Relaxed structures from a DFT study of a regular Si-Si bond near the interface of SiO2 on Si(001) under 1.5% biaxial compression

They can include metastable forms and reference structures, such as a clean host or a free molecule. Learned potentials proposed many of the starting structures, and made any amorphous part.

A periodic cell (H6O69Si133, charge +2), relaxed in r2SCAN:
208
Lattice="10.7253 0 0 0 10.7253 0 0.5164 0.1638 30.357" pbc="T T T"
O 2.769 8.068 0.124
O 8.182 2.666 0.228
Si 4.363 4.037 0.612
Si 1.618 6.989 0.587
Si 3.889 9.182 0.584
Si 1.26 1.309 0.715
Si 7.141 1.517 0.778
Si 9.293 3.73 0.808
Si 7.322 7.252 0.766
Si 8.991 8.954 0.764
Si 2.769 5.311 1.829
Si 2.798 0.048 1.947
Si 5.48 8.085 1.95
Si 8.196 5.436 1.981
Si 0.093 8.084 1.984
Si 5.596 2.723 2.073
Si 8.178 10.674 2.133
Si 10.751 2.591 2.197
Si 4.157 1.363 3.346
Si 1.463 4.031 3.34
Si 4.14 6.647 3.269
Si 6.884 4.097 3.427
Si 9.565 6.69 3.402
Si 1.446 9.437 3.353
Si 6.723 9.412 3.437
Si 9.481 1.249 3.559
Si 2.8 2.691 4.72
Si 2.802 8.024 4.659
Si 8.143 8.037 4.727
Si 5.433 0.035 4.803
Si 8.159 2.694 4.81
Si 0.153 5.35 4.773
Si 5.46 5.38 4.754
Si 0.151 10.68 4.856
Si 4.128 4.02 6.123
Si 1.486 6.716 6.112
Si 6.811 6.713 6.131
Si 4.099 9.361 6.111
Si 1.48 1.357 6.151
Si 6.797 1.363 6.164
Si 9.53 4.015 6.156
Si 9.476 9.346 6.155
Si 0.128 2.675 7.537
Si 5.454 2.688 7.52
Si 2.797 5.365 7.504
Si 8.156 5.355 7.496
Si 10.835 8.013 7.5
Si 5.463 8.053 7.503
Si 2.787 10.707 7.509
Si 8.148 10.723 7.513
Si 4.132 1.321 8.88
Si 9.491 1.333 8.898
Si 1.459 4.028 8.902
Si 6.81 4.021 8.878
Si 4.136 6.699 8.89
Si 9.497 6.683 8.88
Si 1.431 9.37 8.876
Si 6.8 9.389 8.892
Si 8.143 8.021 10.238
Si 2.814 2.673 10.251
Si 8.127 2.671 10.26
Si 10.818 5.35 10.273
Si 5.493 5.365 10.261
Si 2.769 8.031 10.254
Si 5.46 10.727 10.274
Si 10.821 10.695 10.261
Si 1.465 1.321 11.596
Si 4.163 4.011 11.631
Si 9.435 4.036 11.637
Si 1.43 6.694 11.648
Si 4.128 9.356 11.628
Si 9.457 9.359 11.625
Si 6.787 1.344 11.665
Si 6.824 6.696 11.654
Si 10.801 2.649 12.902
Si 2.834 5.364 12.979
Si 5.475 8.028 13.013
Si 10.762 8.006 13.01
Si 2.782 10.697 12.993
Si 8.087 10.661 13.001
Si 5.498 2.726 13.075
Si 8.124 5.365 13.085
Si 1.41 4.02 14.245
Si 9.464 1.31 14.267
Si 1.426 9.321 14.332
Si 4.225 1.251 14.381
Si 4.165 6.684 14.399
Si 6.776 9.34 14.446
Si 6.818 4.048 14.543
Si 9.456 6.708 14.481
Si 2.521 2.366 15.44
Si 10.825 10.717 15.622
Si 10.899 5.346 15.727
Si 2.78 8.028 15.703
Si 8.263 2.639 15.759
Si 5.418 5.39 15.923
Si 8.103 8.041 15.891
Si 5.479 10.693 15.873
O 1.282 1.284 16.192
Si 9.923 3.724 17.048
Si 7.104 1.154 17.123
O 2.646 2.929 17.14
Si 1.678 6.51 17.075
Si 3.877 9.495 17.108
Si 9.283 9.663 17.179
Si 3.816 4.325 17.388
Si 0.963 2.295 17.541
Si 6.65 6.933 17.467
H 2.908 10.451 17.72
O 8.214 10.799 17.658
O 2.745 5.457 17.77
O 0.977 7.215 18.34
O 6.513 1.948 18.41
H 9.565 4.073 18.429
O 4.722 3.849 18.611
Si 5.19 8.397 18.644
O 9.806 8.978 18.557
O 0.656 1.315 18.759
O 7.356 4.37 19.087
O 9.342 6.385 19.108
Si 6.146 3.3 19.205
Si 10.409 7.607 19.207
Si 7.785 5.935 19.364
O 5.848 9.67 19.453
O 4.571 7.392 19.781
Si 10.891 1.223 20.353
O 9.288 1.163 20.628
O 5.85 2.99 20.731
O 10.899 7.945 20.698
O 0.72 2.593 20.941
O 0.804 10.565 20.889
O 7.602 6.197 20.955
Si 5.576 10.242 20.963
O 4.535 0.75 21.054
O 3.26 2.998 21.311
Si 4.462 7.522 21.412
O 6.977 10.801 21.492
Si 4.667 2.279 21.584
Si 10.839 9.278 21.624
Si 8.526 0.294 21.806
O 1.512 4.923 21.761
O 2.942 7.199 21.823
O 4.94 9.019 21.81
O 9.263 9.583 21.835
Si 1.785 3.323 21.911
O 5.396 6.463 22.171
Si 6.91 5.974 22.423
Si 2.267 6.011 22.694
O 6.94 4.424 22.887
O 0.85 9.06 23.022
O 5.149 2.432 23.114
O 8.652 0.997 23.243
O 1.531 2.708 23.371
O 3.414 5.159 23.447
O 7.572 6.87 23.587
O 1.309 6.624 23.823
Si 6.163 3.427 23.917
H 1.944 3.086 24.157
Si 0.648 8.031 24.259
O 9.819 7.757 24.477
Si 8.036 1.147 24.737
O 7.172 2.512 24.763
Si 8.438 7.105 24.943
O 5.329 4.334 24.959
Si 3.878 5.032 24.986
O 7.117 10.584 25.123
O 2.748 4.066 25.632
O 1.306 8.645 25.568
O 8.639 5.689 25.713
O 3.957 6.483 25.663
O 9.266 1.312 25.762
O 7.773 8.159 25.97
O 5.289 8.76 26.029
Si 6.772 9.407 26.197
H 2.798 10.561 26.262
O 0.748 2.616 26.48
Si 4.426 7.585 26.757
Si 2.082 9.39 26.775
Si 9.979 2.164 26.931
Si 2.025 3.473 26.952
O 9.144 3.521 27.22
Si 8.827 5.11 27.218
O 3.126 8.299 27.39
O 3.065 2.496 27.698
O 5.158 4.122 27.73
O 6.895 10.03 27.691
O 1.658 4.708 27.916
O 10.048 5.932 27.923
O 5.279 6.795 27.888
O 1.015 9.847 27.892
O 5.374 1.425 28.02
O 7.476 5.341 28.062
O 10.093 1.191 28.221
Si 4.521 2.753 28.337
Si 5.912 5.4 28.411
Si 6.106 0.196 28.786
Si 0.566 5.45 28.846
Si 10.791 10.632 28.925
O 9.711 9.593 29.547
O 1.317 6.658 29.608
O 5.029 9.997 29.573
H 7.571 7.181 29.688
O 7.127 0.848 29.843
O 4.407 3.009 29.934
O 10.717 4.385 29.91
O 5.701 5.281 30.025
H 2.289 2.455 30.115
O 0.902 0.382 30.221

A periodic cell (H6O69Si133, charge +2), relaxed in r2SCAN:
208
Lattice="10.7253 0 0 0 10.7253 0 0.5164 0.1638 30.357" pbc="T T T"
O 2.771 8.065 0.146
O 8.198 2.657 0.238
Si 4.356 4.026 0.58
Si 1.619 6.978 0.568
Si 3.891 9.181 0.589
Si 1.26 1.279 0.683
Si 7.144 1.51 0.75
Si 7.32 7.237 0.748
Si 8.985 8.947 0.736
Si 9.314 3.727 0.791
Si 2.78 5.307 1.841
Si 2.798 0.046 1.959
Si 8.203 5.43 1.98
Si 0.088 8.081 1.98
Si 5.492 8.078 1.956
Si 5.593 2.716 2.063
Si 8.183 10.667 2.13
Si 0.055 2.585 2.184
Si 4.166 1.36 3.344
Si 1.476 4.027 3.34
Si 4.149 6.649 3.262
Si 1.446 9.428 3.34
Si 6.885 4.09 3.406
Si 9.571 6.687 3.398
Si 6.735 9.408 3.437
Si 9.491 1.254 3.531
Si 2.817 2.693 4.742
Si 2.812 8.026 4.677
Si 8.159 8.037 4.747
Si 5.447 0.038 4.814
Si 8.167 2.696 4.815
Si 0.167 5.35 4.783
Si 5.477 5.387 4.76
Si 0.153 10.676 4.856
Si 1.485 1.349 6.143
Si 4.154 4.031 6.124
Si 1.501 6.713 6.119
Si 6.826 6.712 6.139
Si 4.112 9.367 6.116
Si 6.813 1.365 6.168
Si 9.542 4.013 6.154
Si 9.493 9.35 6.163
Si 5.483 2.706 7.545
Si 2.825 5.373 7.53
Si 8.177 5.355 7.519
Si 0.137 8.02 7.527
Si 5.475 8.057 7.524
Si 2.799 10.713 7.53
Si 8.166 10.731 7.539
Si 0.14 2.669 7.552
Si 9.508 1.336 8.924
Si 4.137 1.35 8.877
Si 1.49 4.016 8.894
Si 6.844 4.029 8.91
Si 4.158 6.712 8.917
Si 9.526 6.679 8.889
Si 1.454 9.378 8.901
Si 6.808 9.401 8.899
Si 8.163 8.026 10.242
Si 2.83 2.685 10.296
Si 8.168 2.685 10.324
Si 10.867 5.336 10.281
Si 5.513 5.37 10.304
Si 2.8 8.053 10.306
Si 10.851 10.711 10.306
Si 5.466 10.764 10.28
Si 1.491 1.336 11.649
Si 9.473 9.351 11.626
Si 6.768 1.377 11.683
Si 4.182 4.023 11.673
Si 9.537 4.022 11.68
Si 1.482 6.66 11.656
Si 6.862 6.709 11.666
Si 4.131 9.438 11.655
Si 10.895 2.664 13.042
Si 10.786 7.958 12.984
Si 5.504 8.096 12.985
Si 8.082 10.672 12.976
Si 2.868 5.362 13.066
Si 8.201 5.367 13.078
Si 2.81 10.761 13.098
Si 5.478 2.731 13.154
Si 9.439 1.291 14.248
Si 1.41 9.291 14.276
Si 1.546 3.987 14.418
Si 4.228 6.781 14.384
Si 6.786 9.377 14.447
Si 4.134 1.379 14.545
Si 6.866 4.101 14.513
Si 9.513 6.69 14.501
Si 10.729 10.584 15.578
Si 8.241 2.636 15.737
Si 2.776 8.065 15.695
Si 10.933 5.319 15.785
Si 5.706 5.684 15.854
Si 8.149 8.067 15.854
Si 5.484 10.733 15.876
Si 3.016 2.912 15.966
O 1.073 0.903 16.247
Si 9.948 3.608 16.992
Si 7.133 1.134 17.148
Si 4.182 4.551 17.081
Si 1.77 6.486 17.085
Si 3.911 9.502 17.106
Si 9.291 9.609 17.138
Si 0.81 1.971 17.446
O 2.329 2.562 17.468
Si 6.818 7.029 17.49
O 2.984 5.534 17.614
O 8.219 10.739 17.645
H 2.982 10.441 17.791
O 4.944 3.966 18.381
H 9.553 3.981 18.356
O 1.111 7.147 18.406
O 6.621 1.937 18.462
O 9.852 8.874 18.48
Si 5.264 8.414 18.63
O 10.981 1.147 18.716
Si 6.215 3.343 19.148
O 7.477 4.365 19.148
O 9.465 6.31 19.16
Si 10.5 7.563 19.197
Si 7.893 5.926 19.372
O 5.865 9.695 19.476
O 4.643 7.385 19.75
Si 10.719 1.216 20.317
O 9.141 1.164 20.715
O 5.756 3.083 20.65
O 10.925 7.973 20.693
O 0.623 2.605 20.8
O 7.621 6.258 20.945
O 0.699 10.619 20.938
O 4.508 0.792 20.996
Si 5.515 10.259 20.97
O 3.175 3.005 21.269
Si 4.444 7.523 21.365
Si 4.607 2.33 21.499
Si 10.786 9.294 21.619
O 6.882 10.757 21.64
O 1.429 4.915 21.719
O 2.923 7.147 21.732
Si 1.675 3.303 21.8
O 4.807 9.047 21.778
O 9.194 9.529 21.836
Si 8.448 0.238 21.866
O 5.4 6.522 22.183
Si 6.912 6.008 22.392
Si 2.227 5.991 22.62
O 6.93 4.454 22.855
O 5.107 2.478 23.035
O 0.799 9.082 23.025
O 8.651 0.907 23.316
O 1.386 2.68 23.261
O 3.374 5.151 23.394
O 7.587 6.874 23.581
Si 6.13 3.444 23.848
O 1.301 6.631 23.77
H 1.852 3.024 24.029
Si 0.646 8.029 24.233
O 9.833 7.745 24.54
O 7.123 2.515 24.711
Si 7.975 1.145 24.756
O 5.301 4.339 24.915
Si 3.844 5.023 24.922
Si 8.432 7.105 24.938
O 7.035 10.603 25.168
O 1.337 8.632 25.541
O 2.728 4.046 25.589
O 8.618 5.689 25.725
O 3.91 6.457 25.65
O 9.17 1.322 25.831
O 7.747 8.156 25.964
O 5.254 8.736 26.026
Si 6.733 9.387 26.193
H 2.809 10.553 26.284
O 0.721 2.596 26.456
Si 4.389 7.555 26.733
Si 2.082 9.373 26.757
Si 9.955 2.169 26.941
Si 2.002 3.463 26.898
Si 8.817 5.124 27.223
O 9.158 3.541 27.268
O 3.107 8.278 27.402
O 3.041 2.5 27.677
O 5.164 4.1 27.717
O 6.862 9.985 27.708
O 1.629 4.699 27.871
O 10.027 5.958 27.945
O 5.249 6.773 27.874
O 1.003 9.829 27.876
O 5.349 1.41 28.015
O 7.469 5.345 28.08
O 10.11 1.206 28.245
Si 4.498 2.744 28.309
Si 5.899 5.39 28.387
Si 6.091 0.187 28.77
Si 0.565 5.448 28.815
Si 10.791 10.621 28.905
O 9.697 9.586 29.528
O 1.34 6.641 29.591
O 5.018 10.013 29.595
H 7.559 7.164 29.674
O 7.125 0.853 29.819
O 4.378 3.005 29.915
O 10.735 4.389 29.903
O 5.685 5.275 30.01
H 2.278 2.403 30.057
O 0.895 0.33 30.232

A periodic cell (H6O69Si133), relaxed in r2SCAN:
208
Lattice="10.7253 0 0 0 10.7253 0 0.5164 0.1638 30.357" pbc="T T T"
O 2.792 8.092 0.12
O 8.207 2.697 0.216
Si 4.386 4.041 0.607
Si 1.641 7.008 0.577
Si 3.903 9.206 0.61
Si 1.3 1.323 0.705
Si 7.172 1.541 0.766
Si 9.319 3.76 0.802
Si 7.358 7.282 0.77
Si 9.032 8.977 0.773
Si 2.802 5.335 1.816
Si 2.832 0.082 1.963
Si 8.239 5.469 1.981
Si 0.136 8.112 1.985
Si 5.517 8.119 1.953
Si 5.638 2.749 2.066
Si 8.22 10.71 2.124
Si 0.065 2.619 2.177
Si 1.506 4.062 3.331
Si 4.179 6.677 3.26
Si 4.207 1.401 3.35
Si 6.928 4.128 3.419
Si 9.611 6.724 3.403
Si 1.485 9.468 3.359
Si 6.769 9.451 3.434
Si 9.525 1.286 3.55
Si 2.867 2.749 4.718
Si 5.515 5.424 4.74
Si 2.858 8.066 4.658
Si 8.201 8.086 4.724
Si 5.494 0.083 4.803
Si 8.215 2.739 4.804
Si 0.213 5.394 4.768
Si 0.202 10.728 4.853
Si 1.547 1.413 6.13
Si 4.201 4.079 6.129
Si 9.592 4.06 6.147
Si 1.547 6.762 6.112
Si 6.868 6.758 6.116
Si 4.16 9.411 6.105
Si 6.861 1.413 6.164
Si 9.537 9.396 6.157
Si 2.862 0.055 7.492
Si 8.223 0.06 7.516
Si 0.212 2.734 7.52
Si 5.542 2.754 7.527
Si 2.878 5.435 7.509
Si 8.226 5.413 7.478
Si 0.186 8.075 7.503
Si 5.535 8.108 7.488
Si 4.208 1.393 8.871
Si 9.592 1.394 8.887
Si 1.548 4.083 8.889
Si 6.918 4.081 8.888
Si 9.567 6.734 8.866
Si 4.21 6.786 8.897
Si 6.871 9.442 8.877
Si 1.508 9.459 8.862
Si 5.546 0.074 10.25
Si 0.191 5.417 10.244
Si 5.574 5.432 10.237
Si 8.231 8.09 10.223
Si 2.889 2.732 10.257
Si 8.286 2.753 10.268
Si 2.864 8.171 10.252
Si 0.186 10.773 10.274
Si 1.556 1.384 11.635
Si 6.928 1.391 11.598
Si 4.248 4.088 11.606
Si 1.495 6.822 11.579
Si 6.909 6.762 11.622
Si 9.547 9.42 11.622
Si 9.64 4.081 11.676
Si 4.194 9.516 11.666
Si 2.894 5.512 12.875
Si 0.287 2.728 13.039
Si 5.634 2.755 12.963
Si 8.27 5.439 13.006
Si 5.561 8.136 12.95
Si 10.862 8.093 13.021
Si 8.206 10.739 12.995
Si 2.871 0.124 13.114
Si 9.593 1.342 14.308
Si 1.692 4.163 14.31
Si 4.235 6.8 14.296
Si 4.301 1.524 14.43
Si 6.953 4.098 14.373
Si 1.499 9.391 14.401
Si 6.844 9.411 14.406
Si 9.529 6.77 14.46
Si 3.607 3.483 15.55
Si 5.392 5.291 15.645
Si 8.28 2.682 15.691
Si 10.955 5.363 15.672
Si 2.844 8.016 15.735
Si 10.875 10.727 15.757
Si 5.503 10.775 15.779
Si 8.069 8.016 15.868
O 1.183 1.069 16.527
Si 9.956 3.704 16.943
Si 7.098 1.185 17.055
Si 1.685 6.466 17.097
Si 3.96 9.552 17.073
Si 9.23 9.64 17.156
Si 6.567 6.818 17.366
O 8.157 10.792 17.61
Si 0.773 2.135 17.695
H 3.006 10.488 17.726
Si 3.212 3.834 17.761
O 2.657 5.369 17.831
H 9.468 4.207 18.233
O 6.442 1.944 18.339
O 0.919 7.235 18.304
O 2.107 2.795 18.38
O 4.621 3.855 18.565
Si 5.198 8.353 18.602
O 9.683 8.934 18.566
O 10.704 1.245 18.797
Si 6.013 3.267 19.149
O 7.246 4.321 19.13
O 9.269 6.332 19.072
Si 10.325 7.564 19.157
Si 7.706 5.885 19.298
O 5.883 9.528 19.56
O 4.466 7.344 19.688
Si 10.545 1.136 20.394
O 5.694 2.9 20.672
O 10.788 7.854 20.677
O 8.973 1.045 20.8
O 7.527 6.204 20.902
O 0.553 10.499 20.89
O 4.451 0.64 21.046
O 0.485 2.441 21.035
Si 5.452 10.098 21.028
O 3.098 2.836 21.346
Si 4.31 7.403 21.307
Si 4.549 2.179 21.548
Si 10.688 9.173 21.606
O 2.799 7.002 21.693
O 1.355 4.752 21.813
O 4.678 8.902 21.797
O 6.776 10.579 21.8
Si 1.614 3.143 21.931
O 9.109 9.399 21.906
Si 8.346 10.822 21.96
O 5.285 6.383 22.083
Si 6.811 5.932 22.338
Si 2.154 5.874 22.65
O 6.861 4.375 22.799
O 0.771 8.972 22.981
O 5.074 2.371 23.073
O 8.628 0.791 23.383
O 1.418 2.568 23.426
O 3.341 5.086 23.413
O 7.429 6.799 23.566
Si 6.1 3.379 23.835
O 1.25 6.542 23.803
H 1.902 2.965 24.158
Si 0.559 7.943 24.206
O 9.724 7.666 24.389
O 7.135 2.497 24.696
Si 7.968 1.122 24.809
O 5.287 4.288 24.901
Si 3.842 4.991 24.935
Si 8.337 7.058 24.884
O 6.999 10.615 25.241
O 2.729 4.038 25.631
O 3.943 6.446 25.614
O 1.161 8.554 25.553
O 8.582 5.67 25.701
O 9.176 1.333 25.857
O 7.707 8.14 25.916
O 5.225 8.744 26.068
H 2.738 10.449 26.114
Si 6.712 9.373 26.236
O 0.723 2.619 26.519
Si 4.359 7.54 26.733
Si 2 9.326 26.697
Si 9.949 2.186 26.981
Si 2.017 3.469 26.959
Si 8.815 5.141 27.215
O 9.129 3.553 27.266
O 3.029 8.231 27.335
O 3.072 2.502 27.705
O 5.197 4.1 27.713
O 6.879 9.95 27.749
O 0.992 9.881 27.827
O 1.667 4.723 27.909
O 10.059 5.961 27.89
O 5.207 6.765 27.878
O 5.389 1.409 28.001
O 7.472 5.405 28.063
O 10.093 1.222 28.275
Si 4.542 2.742 28.327
Si 5.904 5.401 28.399
Si 6.117 0.193 28.799
Si 0.574 5.482 28.826
Si 10.82 10.647 28.92
O 1.33 6.686 29.592
O 9.755 9.603 29.55
O 5.02 10.04 29.6
H 7.606 7.209 29.692
O 7.151 0.873 29.826
O 4.446 3.005 29.924
O 10.72 4.42 29.886
O 5.709 5.288 30.011
H 2.321 2.474 30.105
O 0.985 0.377 30.186

A periodic cell (H6O69Si133, charge +2), relaxed in r2SCAN:
208
Lattice="10.7253 0 0 0 10.7253 0 0.5164 0.1638 30.357" pbc="T T T"
O 2.797 8.097 0.129
O 8.227 2.69 0.228
Si 1.642 7.01 0.545
Si 4.392 4.039 0.572
Si 3.916 9.209 0.585
Si 1.299 1.309 0.667
Si 7.182 1.533 0.737
Si 7.357 7.268 0.744
Si 9.027 8.971 0.737
Si 9.339 3.762 0.782
Si 2.814 5.339 1.814
Si 5.528 8.114 1.945
Si 2.837 0.085 1.952
Si 8.241 5.465 1.979
Si 0.133 8.114 1.977
Si 5.64 2.744 2.055
Si 8.232 10.702 2.119
Si 0.096 2.623 2.165
Si 4.186 6.68 3.243
Si 4.214 1.397 3.333
Si 1.52 4.067 3.32
Si 1.491 9.467 3.333
Si 6.928 4.123 3.398
Si 9.616 6.723 3.389
Si 6.779 9.446 3.421
Si 9.539 1.294 3.518
Si 2.877 2.748 4.721
Si 5.522 5.429 4.742
Si 2.865 8.068 4.663
Si 8.21 8.083 4.732
Si 5.503 0.083 4.8
Si 8.223 2.739 4.804
Si 0.222 5.394 4.768
Si 0.208 10.726 4.847
Si 1.553 1.408 6.117
Si 4.212 4.079 6.119
Si 9.601 4.061 6.137
Si 1.554 6.76 6.105
Si 6.876 6.755 6.113
Si 4.171 9.413 6.096
Si 9.547 9.398 6.148
Si 6.871 1.408 6.154
Si 2.871 0.054 7.502
Si 8.231 0.058 7.528
Si 0.219 2.731 7.527
Si 5.554 2.755 7.535
Si 2.887 5.434 7.52
Si 8.237 5.411 7.491
Si 0.198 8.075 7.515
Si 5.541 8.107 7.499
Si 4.217 1.394 8.869
Si 9.602 1.392 8.887
Si 1.557 4.079 8.887
Si 6.928 4.079 8.89
Si 9.576 6.736 8.867
Si 4.216 6.785 8.899
Si 6.879 9.439 8.879
Si 1.519 9.459 8.865
Si 8.239 8.088 10.242
Si 5.555 0.074 10.265
Si 2.9 2.732 10.274
Si 8.297 2.749 10.288
Si 0.203 5.417 10.26
Si 5.584 5.431 10.255
Si 2.872 8.169 10.275
Si 0.198 10.773 10.295
Si 1.569 1.384 11.644
Si 6.938 1.388 11.607
Si 4.259 4.086 11.616
Si 1.503 6.82 11.593
Si 6.918 6.76 11.635
Si 9.558 9.418 11.631
Si 9.651 4.079 11.684
Si 4.203 9.518 11.675
Si 2.904 5.507 12.899
Si 5.647 2.754 12.985
Si 8.283 5.438 13.03
Si 5.57 8.138 12.976
Si 10.871 8.09 13.047
Si 8.216 10.736 13.018
Si 2.881 0.126 13.14
Si 0.299 2.727 13.066
Si 9.601 1.342 14.322
Si 1.699 4.162 14.333
Si 4.243 6.799 14.313
Si 4.311 1.528 14.446
Si 6.965 4.098 14.39
Si 1.51 9.392 14.413
Si 6.855 9.412 14.427
Si 9.537 6.769 14.483
Si 3.621 3.489 15.574
Si 8.292 2.681 15.719
Si 5.409 5.3 15.675
Si 10.963 5.36 15.703
Si 2.851 8.015 15.759
Si 10.886 10.726 15.783
Si 5.511 10.777 15.8
Si 8.075 8.014 15.896
O 1.197 1.08 16.52
Si 9.969 3.699 16.973
Si 7.105 1.185 17.082
Si 1.692 6.467 17.129
Si 3.968 9.554 17.086
Si 9.242 9.639 17.189
Si 6.58 6.816 17.391
O 8.166 10.791 17.619
Si 0.791 2.123 17.716
H 3.009 10.492 17.729
Si 3.226 3.834 17.791
O 2.667 5.367 17.845
H 9.48 4.201 18.262
O 0.929 7.244 18.323
O 6.445 1.945 18.353
O 2.126 2.786 18.391
O 4.643 3.864 18.571
Si 5.205 8.357 18.624
O 9.692 8.931 18.588
O 10.723 1.212 18.794
O 7.264 4.317 19.132
O 9.283 6.33 19.076
Si 6.026 3.269 19.174
Si 10.336 7.562 19.189
Si 7.726 5.877 19.322
O 5.886 9.538 19.562
O 4.465 7.345 19.688
Si 10.559 1.124 20.4
O 5.702 2.903 20.689
O 10.795 7.852 20.704
O 8.985 1.036 20.791
O 7.541 6.202 20.914
O 0.571 10.495 20.905
O 0.497 2.445 21.005
Si 5.46 10.101 21.043
O 4.46 0.642 21.056
O 3.106 2.838 21.347
Si 4.311 7.401 21.314
Si 4.552 2.179 21.564
Si 10.703 9.176 21.635
O 2.799 7.005 21.691
O 1.36 4.753 21.802
O 4.689 8.898 21.8
O 6.789 10.575 21.804
Si 1.615 3.144 21.921
O 9.125 9.405 21.929
Si 8.358 10.826 21.965
O 5.287 6.37 22.07
Si 6.81 5.926 22.346
Si 2.157 5.871 22.645
O 6.869 4.371 22.806
O 0.788 8.971 23.007
O 5.078 2.371 23.088
O 8.635 0.817 23.378
O 1.403 2.563 23.411
O 3.351 5.083 23.401
O 7.413 6.802 23.573
Si 6.106 3.379 23.845
O 1.263 6.531 23.81
H 1.901 2.941 24.142
Si 0.563 7.926 24.216
O 9.727 7.642 24.375
O 7.136 2.501 24.717
Si 7.972 1.126 24.805
O 5.295 4.297 24.907
Si 3.847 4.993 24.922
Si 8.338 7.05 24.877
O 7.009 10.611 25.228
O 2.736 4.037 25.62
O 3.938 6.445 25.613
O 1.14 8.52 25.585
O 8.574 5.659 25.695
O 9.174 1.322 25.868
O 7.724 8.133 25.919
O 5.236 8.741 26.055
H 2.723 10.439 26.08
Si 6.725 9.366 26.215
O 0.726 2.615 26.511
Si 4.366 7.543 26.719
Si 2.004 9.317 26.687
Si 2.022 3.465 26.938
Si 9.953 2.184 26.973
Si 8.817 5.135 27.203
O 9.14 3.55 27.28
O 3.048 8.242 27.339
O 3.074 2.497 27.695
O 5.202 4.101 27.712
O 6.889 9.944 27.737
O 1.023 9.882 27.845
O 1.677 4.714 27.904
O 10.059 5.964 27.882
O 5.214 6.771 27.874
O 5.399 1.414 27.997
O 7.484 5.401 28.073
O 10.108 1.23 28.282
Si 4.542 2.743 28.306
Si 5.911 5.407 28.379
Si 6.129 0.191 28.769
Si 0.581 5.484 28.795
Si 10.822 10.643 28.904
O 9.745 9.593 29.526
O 1.338 6.689 29.574
O 5.034 10.046 29.593
H 7.603 7.189 29.67
O 7.163 0.864 29.813
O 4.434 3.003 29.914
O 10.735 4.439 29.886
H 2.31 2.434 30.039
O 5.713 5.293 30.003
O 0.946 0.348 30.221
